Relaxed crystal structures

LaBiAl2O6 (Imm2), relaxed in HSE06:
{"group": "Imm2", "cell": {"a": 5.365, "b": 7.522, "c": 5.415}, "sites": [["La", "2a", 0, 0, 0], ["Bi", "2b", 0, 0.5, 0.0546], ["Al", "4d", 0, 0.2461, 0.4904], ["O", "2a", 0, 0, 0.4417], ["O", "2b", 0, 0.5, 0.4922], ["O", "8e", 0.2457, 0.2742, 0.227]]}

CaLaAlO4 (I4mm), relaxed in HSE06:
{"group": "I4mm", "cell": {"a": 3.698, "c": 12.3}, "sites": [["La", "2a", 0, 0, 0.359], ["Ca", "2a", 0, 0, 0.6431], ["Al", "2a", 0, 0, 0.0138], ["O", "4b", 0, 0.5, 1.0015], ["O", "2a", 0, 0, 0.1665], ["O", "2a", 0, 0, 0.833]]}

LaAl(BO3)2 (R-3), relaxed in HSE06:
{"group": "R-3", "cell": {"a": 4.792, "c": 15.883}, "sites": [["La", "3a", 0, 0, 0], ["Al", "3b", 0, 0, 0.5], ["B", "6c", 0, 0, 0.234], ["O", "18f", 0.2483, -0.0639, 0.2379]]}

LaYAl2O6 (Imm2), relaxed in HSE06:
{"group": "Imm2", "cell": {"a": 5.289, "b": 7.476, "c": 5.31}, "sites": [["La", "2a", 0, 0, 0], ["Y", "2b", 0, 0.5, 0.017], ["Al", "4d", 0, 0.2494, 0.5022], ["O", "2a", 0, 0, 0.4422], ["O", "2b", 0, 0.5, 0.5867], ["O", "8e", 0.2412, 0.2893, 0.242]]}

La2ScAlO6 (R-3), relaxed in HSE06:
{"group": "R-3", "cell": {"a": 5.563, "c": 13.418}, "sites": [["La", "6c", 0, 0, 0.2479], ["Al", "3a", 0, 0, 0], ["Sc", "3b", 0, 0, 0.5], ["O", "18f", 0.5752, 0.0159, 0.2523]]}

LaAl(BO3)2 (R32), relaxed in HSE06:
{"group": "R32", "cell": {"a": 4.797, "c": 15.97}, "sites": [["La", "3a", 0, 0, 0], ["Al", "3b", 0, 0, 0.5], ["B", "6c", 0, 0, 0.2383], ["O", "18f", 0.2295, -0.088, 0.2418]]}

La2LuAlO6 (R-3), relaxed in HSE06:
{"group": "R-3", "cell": {"a": 5.698, "c": 13.58}, "sites": [["La", "6c", 0, 0, 0.2436], ["Al", "3a", 0, 0, 0], ["Lu", "3b", 0, 0, 0.5], ["O", "18f", 0.5962, 0.0276, 0.2523]]}

La2LuAlO6 (C2/m), relaxed in HSE06:
{"group": "I2/m", "cell": {"a": 5.661, "b": 5.606, "c": 8.027, "beta": 88.57}, "sites": [["La", "4i", 0.5146, 0, 0.2537], ["Al", "2a", 0, 0, 0], ["Lu", "2c", 0.5, 0.5, 0], ["O", "4i", 0.0972, 0, 0.2338], ["O", "8j", 0.2309, 0.2376, -0.0546]]}

La2ScAlO6 (C2/m), relaxed in HSE06:
{"group": "I2/m", "cell": {"a": 5.561, "b": 5.513, "c": 7.826, "beta": 89.47}, "sites": [["La", "4i", 0.5086, 0, 0.2518], ["Al", "2a", 0, 0, 0], ["Sc", "2c", 0.5, 0.5, 0], ["O", "4i", 0.0807, 0, 0.2398], ["O", "8j", 0.2382, 0.2416, -0.044]]}

LaYAl2O6 (R32), relaxed in HSE06:
{"group": "R32", "cell": {"a": 5.311, "c": 12.875}, "sites": [["La", "3a", 0, 0, 0], ["Y", "3b", 0, 0, 0.5], ["Al", "6c", 0, 0, 0.2503], ["O", "9d", 0.5487, 0, 0], ["O", "9e", 0.4294, 0, 0.5]]}

LaLuAl2O6 (R32), relaxed in HSE06:
{"group": "R32", "cell": {"a": 5.299, "c": 12.847}, "sites": [["La", "3a", 0, 0, 0], ["Lu", "3b", 0, 0, 0.5], ["Al", "6c", 0, 0, 0.2504], ["O", "9d", 0.5509, 0, 0], ["O", "9e", 0.4214, 0, 0.5]]}
